Relaxed structures: amorphous Ca36Al34Si30 oxynitride with 31% N

A learned potential made each cell by melting and quenching, and DFT then relaxed it at 0 K.

A cell of the glass, with its volume free (Al15Ca16N17O39Si13), relaxed in r2SCAN+rVV10:
100
Lattice="10.8761 0 0 0 10.8761 0 0 0 10.8761" pbc="T T T"
Si 8.202 5.602 0.219
N 1.926 9.091 0.237
O 10.172 9.704 0.208
O 8.122 2.584 0.266
Si 0.303 8.392 0.268
O 1.783 5.567 0.735
Ca 0.953 0.408 0.828
N 4.614 1.534 0.872
O 4.324 4.835 1.003
Ca 5.78 6.816 1.047
N 5.057 9.676 1.044
Ca 8.155 9.216 1.172
O 1.947 2.713 1.29
Al 0.131 5.764 1.313
Al 3.364 8.84 1.359
O 10.016 1.494 1.64
O 10.743 7.499 1.553
Si 8.44 1.882 1.71
O 7.503 5.277 1.661
Si 3.113 5.648 1.698
Si 5.505 0.313 1.756
Si 3.289 2.042 1.871
N 3.681 7.181 2.04
N 7.222 0.701 2.098
Ca 5.904 3.678 2.229
O 2.516 0.745 2.657
O 7.343 7.777 2.789
O 8.343 3.05 2.894
O 3.964 2.936 2.985
O 10.874 5.187 3.006
Ca 0.484 2.729 3.168
O 2.567 5.134 3.191
O 3.061 9.305 3.177
N 5.023 0.305 3.397
Ca 8.688 5.846 3.541
Al 3.627 7.713 3.78
Si 3.452 10.78 3.793
Al 6.722 0.547 3.997
Si 6.867 8.252 4.249
Al 3.308 3.939 4.338
Al 1.178 5.875 4.327
O 5.273 7.807 4.468
Al 8.555 2.857 4.641
N 5.12 4.385 4.665
N 7.245 9.853 4.72
O 2.31 2.452 4.798
O 2.292 7.29 4.871
O 10.096 2.178 4.98
N 7.006 1.992 5.154
O 10.603 6.452 5.33
O 8.555 4.402 5.509
O 1.863 4.713 5.5
N 7.873 7.398 5.482
N 3.111 10.796 5.456
Si 5.744 3.11 5.553
Si 2.993 1.554 5.977
Ca 5.62 6.141 6.052
Ca 1.526 9.153 6.127
Al 8.262 9.243 6.063
Si 9.413 7.034 6.271
N 4.528 2.218 6.43
Ca 0.378 3.257 6.53
O 9.918 8.655 6.524
O 6.372 4.034 7.022
Ca 5.342 10.364 6.993
O 1.904 1.683 7.186
Al 8.186 4.604 7.23
Ca 2.092 5.933 7.276
O 5.421 8.105 7.323
Ca 8.101 1.361 7.424
O 7.754 9.987 7.521
N 9.06 6.199 7.741
Al 5.12 3.013 8
O 4.231 5.861 7.955
O 2.843 8.024 8.034
O 10.141 1.052 8.223
O 1.203 10.03 8.28
Al 1.004 0.878 8.428
O 8.673 3.387 8.393
Si 4.373 7.434 8.393
O 0.689 4.704 8.568
Ca 7.246 7.717 8.835
Ca 9.724 9.736 8.799
N 6.309 1.987 8.963
O 3.86 2.751 9.16
Al 10.408 5.958 9.181
Al 1.81 8.718 9.283
O 4.635 10.605 9.311
N 0.277 7.641 9.562
Al 7.38 3.216 9.684
Al 4.81 1.436 9.907
O 1.23 1.678 9.925
N 4.934 7.859 9.909
Ca 10.21 2.832 10.03
O 7.15 4.936 9.979
O 7.04 9.623 10.1
Ca 2.334 3.806 10.196
Si 5.424 9.467 10.256
N 9.845 5.169 10.849
O 7.986 7.209 10.87

A cell of the glass, with its volume free (Al15Ca16N17O39Si13), relaxed in r2SCAN+rVV10:
100
Lattice="10.8437 0 0 0 10.8437 0 0 0 10.8437" pbc="T T T"
Ca 1.096 7.842 0.092
Al 6.95 9.613 0.056
Si 6.524 4.86 0.328
O 5.187 5.854 0.471
O 3.874 1.064 0.728
O 2.011 5.046 0.711
O 10.212 9.416 0.801
O 2.308 9.808 0.862
N 3.387 7.487 1.265
Ca 10.544 4.997 1.371
N 8.841 7.013 1.581
Ca 0.295 0.415 1.719
O 9 1.59 1.677
N 7.396 9.829 1.822
O 6.911 4.867 1.95
Si 2.466 6.046 1.903
Al 9 8.769 1.922
Al 4.787 6.577 2.128
Al 4.609 0.895 2.278
O 1.042 6.753 2.287
Al 3.025 9.141 2.437
Al 7.727 0.753 2.517
O 4.722 9.934 2.55
O 6.183 1.568 2.601
Al 7.556 6.394 2.681
N 6.089 7.511 2.837
O 0.988 2.142 2.915
Si 6.197 9.176 2.965
N 3.633 5.545 3.139
Ca 5.381 3.637 3.353
O 3.68 1.818 3.522
O 9.843 4.762 3.494
N 2.003 10.508 3.519
O 9.371 8.97 3.629
Si 2.095 1.348 3.78
Ca 9.828 2.433 3.993
O 8.543 0.545 4.094
O 3.013 8.205 4.085
Ca 10.836 7.221 4.151
O 7.798 6.174 4.419
N 6.688 9.603 4.518
Si 8.388 9.841 4.658
Si 8.961 5.091 4.829
Al 3.187 6.524 4.752
Al 2.099 9.491 5.046
O 8.213 3.662 5.12
O 1.682 5.657 5.127
O 1.768 1.828 5.339
O 5.43 3.672 5.531
Ca 6.269 7.566 5.715
O 0.887 8.518 5.813
Ca 5.455 0.302 6.026
Ca 3.236 3.536 5.979
N 9.918 5.802 6.016
O 8.888 9.534 6.145
O 10.031 1.691 6.19
Al 6.957 3.35 6.284
Si 0.682 5.339 6.391
N 4.056 6.645 6.378
O 2.956 10.202 6.492
Si 0.667 2.14 6.6
N 0.818 3.77 6.963
O 6.808 1.835 7.122
O 3.952 1.619 7.263
Ca 9.957 7.887 7.26
Ca 8.519 0.475 7.379
Si 2.818 0.533 7.705
O 7.463 4.353 7.689
O 0.978 6.271 7.713
N 7.47 7.123 7.738
Ca 2.139 8.302 7.73
N 6.235 9.705 7.677
N 1.274 1.207 7.899
Si 4.002 5.907 7.872
O 3.412 4.391 8.059
Ca 9.673 4.67 8.385
Si 7.021 5.711 8.492
O 5.423 5.579 8.64
Si 6.93 8.474 8.624
Ca 5.19 2.908 8.676
O 0.335 8.917 9.037
O 3.318 6.849 9.136
Al 5.223 10.225 9.148
N 3.393 10.63 9.184
Al 0.27 1.556 9.4
Ca 1.598 4.697 9.353
O 9.638 0.52 9.47
O 10.418 3.126 9.776
N 8.283 8.721 9.814
Al 9.882 9.672 9.903
N 5.663 8.536 10.017
N 7.641 5.58 10.092
O 10.367 6.227 10.148
O 6.442 0.303 10.155
Ca 8.126 2.03 10.534
Al 4.402 7.282 10.488
O 6.229 3.375 10.649
Al 8.802 6.926 10.599
Si 2.77 0.218 10.744
O 1.379 1.077 10.664

A cell of the glass, with its volume free (Al14Ca16N18O38Si14), relaxed in r2SCAN+rVV10:
100
Lattice="10.8495 0 0 0 10.8495 0 0 0 10.8495" pbc="T T T"
O 5.243 2.301 0.093
Si 3.772 9.685 0.234
Ca 2.906 1.983 0.263
O 6.818 8.468 0.428
Ca 7.017 6.258 0.493
Al 6.149 0.951 0.75
N 0.795 3.323 0.769
O 0.392 7.882 0.951
O 4.886 10.536 1.05
Ca 0.061 5.515 1.249
O 2.508 9.4 1.271
Al 4.035 5.643 1.694
Ca 0.441 10.717 1.744
Si 1.723 8.034 1.831
Ca 8.397 3.151 2.003
O 7.175 1.207 2.134
O 8.751 5.547 2.067
N 5.59 6.311 2.26
N 2.405 6.545 2.25
O 1.992 1.661 2.395
Si 0.841 2.865 2.391
Ca 6.31 9.521 2.457
O 10.312 1.957 2.69
O 3.568 4.496 3.136
O 1.302 8.836 3.237
N 0.847 4.259 3.37
Si 2.122 5.336 3.526
Al 8.587 6.411 3.606
O 5.094 0.664 3.742
Si 5.687 7.061 3.724
O 7.311 7.732 3.797
N 9.788 10.177 3.764
Al 6.723 1.297 3.873
O 6.229 3.24 3.948
O 4.856 8.469 3.879
Al 9.879 1.132 4.213
Ca 3.327 1.754 4.162
Si 10.82 8.912 4.214
Al 4.843 4.308 4.404
N 9.856 7.559 4.358
Al 8.414 9.083 4.648
O 7.166 10.345 4.649
N 8.353 1.95 4.784
Ca 2.908 8.225 4.825
N 8.162 5.284 5.019
N 5.371 5.972 5.024
O 2.086 6.113 4.964
Al 7.592 3.538 5.133
O 0.552 1.239 5.195
O 2.929 0.028 5.628
Ca 5.114 10.219 5.553
Ca 10.501 5.611 5.731
N 0.803 9.319 5.743
N 3.867 3.488 5.752
Si 1.365 0.078 5.977
Si 6.768 5.708 5.994
O 8.805 9.278 6.511
O 5.608 1.432 6.624
Ca 7.904 0.648 6.713
N 6.544 4.062 6.707
O 4.214 8.275 6.734
Si 5.052 3.009 6.893
Ca 3.175 5.722 6.98
N 6.891 7.068 6.994
Al 10.489 8.814 7.002
Ca 2.142 2.81 7.422
O 0.948 4.782 7.421
O 9.97 7.214 7.45
O 1.317 0.603 7.589
Si 5.499 7.805 7.717
Al 8.305 7.915 7.66
O 9.19 4.363 7.807
Al 7.562 3.876 8.307
O 9.574 0.549 8.437
N 4.316 3.098 8.445
Ca 2.808 9.087 8.366
O 7.479 2.134 8.457
Si 10.635 4.495 8.55
O 4.816 6.539 8.509
N 6.017 9.223 8.517
O 0.4 9.411 8.536
Si 0.254 0.179 8.849
Ca 5.332 0.856 8.842
O 2.196 7.005 8.903
O 0.304 2.975 8.993
O 8.485 8.507 9.307
Al 8.408 1.242 9.614
Ca 0 7.493 9.629
O 6.78 4.503 9.755
Al 3.642 6.583 9.84
O 10.468 5.376 9.879
Si 7.102 9.281 9.904
O 3.374 10.71 9.874
Al 5.105 3.868 9.96
N 7.206 0.106 10.315
N 0.623 0.772 10.378
Si 0.002 2.376 10.515
O 3.986 8.198 10.518
O 9.209 2.347 10.743
N 4.012 5.082 10.831

A cell of the glass, with its volume free (Al16Ca16N18O39Si13), relaxed in r2SCAN+rVV10:
102
Lattice="10.964 0 0 0 10.964 0 0 0 10.964" pbc="T T T"
Ca 4.37 1.494 0.099
Ca 9.984 2.1 0.132
O 9.751 5.632 0.115
O 2.89 8.048 0.289
O 2.988 3.653 0.363
O 7.925 10.26 0.381
Ca 0.571 6.996 0.519
O 7.259 4.692 0.579
Ca 4.028 5.815 1.043
Ca 1.259 10.835 1.204
Al 8.794 5.015 1.423
N 5.244 9.513 1.477
Al 3.608 8.835 1.747
N 2.919 1.567 1.913
Si 2.587 3.211 1.919
O 0.932 3.514 2.012
O 10.611 1.214 2.13
O 9.346 3.465 2.124
O 0.667 8.926 2.136
Si 10.688 2.716 2.791
N 8.622 6.21 2.76
N 5.457 6.316 2.848
O 2.898 10.128 2.77
N 3.324 4.309 2.882
N 3.007 7.434 2.889
Ca 9.072 10.615 2.878
O 0.43 6.688 3.057
Al 7.053 7.066 3.137
Si 3.304 0.696 3.317
Si 1.457 8.107 3.347
N 7.425 8.988 3.343
Al 5.706 9.729 3.262
N 5.05 0.513 3.718
Al 4.876 4.671 3.688
Si 9.912 6.588 3.804
Si 6.191 1.693 4.006
N 6.006 3.304 4.027
Si 4.358 7.149 3.994
O 7.715 1.181 4.22
Ca 8.331 3.754 4.308
Ca 1.788 5.254 4.309
N 10.694 2.662 4.441
N 2.418 1.02 4.728
N 4.893 8.646 4.686
O 10.136 5.328 4.814
N 9.584 7.977 4.843
Si 7.961 8.498 4.866
O 10.413 10.709 4.85
Al 0.617 1.097 5.012
N 1.479 8.438 4.996
N 4.245 5.824 5.146
O 7.151 7.045 5.061
Al 10.878 9.118 5.536
Ca 3.154 9.931 5.676
Al 10.96 3.334 6.153
O 7.26 4.734 6.182
O 7.465 9.371 6.169
Al 5.708 5.623 6.275
Al 5.785 8.659 6.348
Ca 3.291 2.702 6.405
O 1.447 4.298 6.389
Ca 8.924 6.205 6.441
Ca 8.813 0.375 6.581
O 0.37 1.634 6.729
O 9.528 3.791 7.074
O 5.837 7.115 7.338
O 10.685 9.491 7.274
Al 7.788 3.636 7.431
O 5.04 4.361 7.351
O 4.801 9.67 7.411
O 7.308 1.978 7.518
O 3.583 0.966 7.723
Ca 2.363 5.88 7.722
O 9.958 6.731 8.248
Ca 1.118 0.677 8.605
Al 10.537 8.331 8.567
Si 4.317 10.752 8.592
O 3.117 3.728 8.681
O 3.396 7.745 8.67
O 8.472 0.078 8.867
Si 4.678 4.185 8.92
Al 5.084 7.307 8.945
O 7.78 4.557 8.993
Al 7.058 1.202 9.102
Ca 10.327 4.704 9.088
N 5.667 0.103 9.637
O 4.759 5.69 9.62
O 1.01 8.351 9.557
N 2.975 10.306 9.634
O 0.637 2.713 9.731
N 5.571 3.124 9.841
O 1.379 5.479 9.782
Si 2.593 8.682 9.751
O 9.326 8.691 9.808
Al 1.934 3.846 9.97
Ca 8.092 6.798 9.951
O 6.196 8.128 10
Si 9.061 10.251 10.167
O 7.922 2.298 10.339
Si 7.071 3.709 10.269
O 10.494 10.947 10.529
Al 6.199 9.696 10.91

A cell of the glass, with its volume free (Al15Ca16N17O39Si13), relaxed in r2SCAN+rVV10:
100
Lattice="10.8901 0 0 0 10.8901 0 0 0 10.8901" pbc="T T T"
Si 8.244 4.097 0.022
O 10.645 0.163 0.062
N 8.597 5.734 0.275
O 1.718 8.14 0.444
O 6.76 3.571 0.456
O 7.644 0.523 0.572
Ca 8.873 9.426 0.58
Al 1.19 6.442 0.749
Si 6.205 10.702 0.941
O 9.232 3.285 1.113
Ca 4.621 4.332 1.189
O 2.679 5.733 1.348
Al 5.677 7.846 1.339
O 2.815 2.597 1.436
N 2.115 10.792 1.454
Si 0.345 0.028 1.599
O 5.371 0.917 1.842
O 4.112 8.377 1.815
Al 2.539 9.03 1.766
N 6.681 9.321 1.906
O 5.798 6.235 2.032
Ca 7.545 2.202 2.172
O 0.226 6.522 2.238
Ca 9.429 5.158 2.336
Si 2.205 1.406 2.407
N 10.358 9.691 2.417
N 0.44 1.542 2.47
Al 0.249 8.1 3.054
Ca 2.005 4.768 3.191
O 1.928 8.457 3.336
O 8.374 6.87 3.35
Al 4.812 0.953 3.529
Al 6.701 6.34 3.515
Si 6.552 9.392 3.633
N 3.067 1.276 3.854
O 8.971 2.75 4.079
O 6.122 7.907 4.148
Al 10.647 1.98 4.181
O 5.982 2.105 4.194
Ca 3.857 7.729 4.231
Al 9.677 9.917 4.164
O 7.89 10.089 4.276
O 5.307 10.294 4.254
N 6.855 4.825 4.469
N 3.708 4.115 4.666
N 10.24 8.198 4.675
Al 5.466 3.697 4.821
Si 9.108 6.994 4.822
N 0.919 3.221 4.866
O 9.801 5.394 4.864
Al 8.445 4.141 5.027
Al 2.667 2.576 5.109
N 10.248 0.442 5.192
O 1.723 5.965 5.37
Ca 7.744 1.208 5.686
Al 0.468 4.747 5.725
Al 3.282 5.226 6.132
O 8.145 7.129 6.088
Ca 1.102 8.202 6.131
O 3.186 8.776 6.134
N 4.488 6.533 6.513
O 5.542 3.558 6.621
Ca 4.34 10.493 6.564
O 8.385 3.805 6.72
N 3.288 1.796 6.781
Si 10.364 0.276 6.893
Ca 6.577 5.702 6.928
O 5.941 1.058 7.286
Si 3.637 7.713 7.35
Si 4.875 2.288 7.356
O 10.885 4.957 7.41
O 10.79 9.66 7.413
O 8.899 0.576 7.541
O 0.577 1.354 7.526
N 2.603 4.516 7.686
Ca 8.853 8.407 7.847
Si 2.122 1.393 8.021
Al 9.295 4.455 8.044
N 2.21 7.376 8.263
O 4.683 8.724 8.268
Al 1.344 5.71 8.446
O 8.856 6.099 8.554
O 2.58 0.024 8.74
O 4.608 2.691 8.923
O 7.229 9.379 8.92
Si 3.284 3.763 8.987
Ca 7.385 0.904 9.156
O 2.138 2.51 9.335
O 8.861 3.455 9.465
Si 5.753 9.082 9.497
Ca 0.987 9.32 9.484
Si 9.643 6.402 10.031
O 9.818 8.048 9.966
O 3.776 4.768 10.108
N 0.393 5.718 10.103
Ca 3.546 6.971 10.344
N 5.33 10.428 10.42
O 5.703 7.73 10.454
Ca 3.561 0.986 10.679
Ca 0.086 2.532 10.821
